Relaxed structures: Si0.8125Ge0.1875/Si0.0625Ge0.9375 on Si0.5Ge0.5(001)

Each layer is strained to the substrate's lattice, and an alloy is one quasirandom cell.

A superlattice of the two layers (Ge54Si42), relaxed in r2SCAN:
96
Lattice="7.8362 0 0 0 7.8362 0 0 0 33.357" pbc="T T T"
Si 3.93 3.923 0.673
Si 7.824 3.925 0.67
Si 0.031 7.831 0.679
Si 3.888 7.833 0.683
Ge 1.96 3.919 2.045
Si 5.876 3.943 2.007
Si 1.96 7.835 2.047
Ge 5.876 7.811 2.017
Si 1.96 1.935 3.411
Ge 5.877 1.987 3.405
Si 1.96 5.9 3.41
Si 5.877 5.851 3.395
Si 3.924 5.876 4.74
Si 7.831 5.876 4.732
Si 0.025 1.959 4.761
Si 3.894 1.959 4.769
Si 0.004 3.925 6.078
Si 3.916 3.925 6.093
Si 3.924 7.828 6.092
Si 7.832 7.828 6.077
Si 5.886 -0.001 7.428
Si 1.952 3.947 7.411
Si 5.886 3.918 7.428
Si 1.951 7.808 7.411
Ge 1.933 1.964 8.765
Si 5.903 1.955 8.765
Si 1.933 5.873 8.764
Si 5.902 5.881 8.763
Si 0.002 5.877 10.124
Ge 3.915 5.877 10.125
Ge 3.946 1.96 10.155
Si 7.81 1.96 10.151
Si 3.944 3.928 11.518
Si 7.809 3.926 11.474
Si 0.022 7.83 11.47
Si 3.895 7.828 11.514
Ge 5.885 7.804 12.841
Ge 1.949 3.919 12.854
Si 5.885 3.95 12.852
Si 1.95 7.834 12.852
Si 1.951 1.934 14.216
Ge 5.885 1.978 14.227
Si 1.953 5.901 14.217
Si 5.883 5.859 14.237
Si 3.91 5.882 15.547
Si 0.03 1.953 15.579
Si 3.888 1.952 15.565
Si 0.008 5.882 15.559
Ge 0.012 3.922 16.934
Ge 3.906 3.92 16.927
Ge 0.027 7.831 16.96
Ge 3.89 7.833 16.953
Ge 5.876 -0.001 18.369
Ge 1.96 3.924 18.379
Ge 5.876 3.918 18.36
Si 1.959 7.83 18.37
Ge 1.959 1.93 19.774
Ge 5.877 1.96 19.796
Ge 1.96 5.906 19.784
Ge 5.876 5.876 19.798
Ge 0.005 1.955 21.221
Ge 3.913 1.955 21.22
Ge 0.003 5.881 21.231
Ge 3.915 5.881 21.225
Ge 3.919 0.001 22.658
Ge 7.835 0.007 22.666
Ge 0.004 3.911 22.661
Ge 3.914 3.917 22.653
Ge 1.964 0.006 24.094
Ge 5.873 0.006 24.094
Ge 1.964 3.912 24.094
Ge 5.873 3.912 24.095
Ge 1.987 1.959 25.541
Ge 5.849 1.954 25.546
Ge 1.96 5.877 25.516
Ge 5.877 5.882 25.521
Ge 0.003 1.954 26.951
Si 3.915 1.954 26.951
Ge 0.004 5.882 26.952
Ge 3.914 5.882 26.952
Ge 3.92 3.89 28.348
Ge 0.028 0.001 28.398
Ge 3.89 0.029 28.373
Ge 7.834 3.917 28.374
Si 1.965 0.007 29.797
Ge 5.871 0.005 29.793
Ge 1.965 3.912 29.789
Ge 5.871 3.913 29.802
Ge 1.961 1.937 31.209
Ge 5.875 1.953 31.236
Ge 1.967 5.9 31.19
Ge 5.869 5.884 31.225
Ge 0.012 5.883 32.643
Ge 0.007 1.955 32.662
Ge 3.912 1.955 32.665
Ge 3.906 5.883 32.656
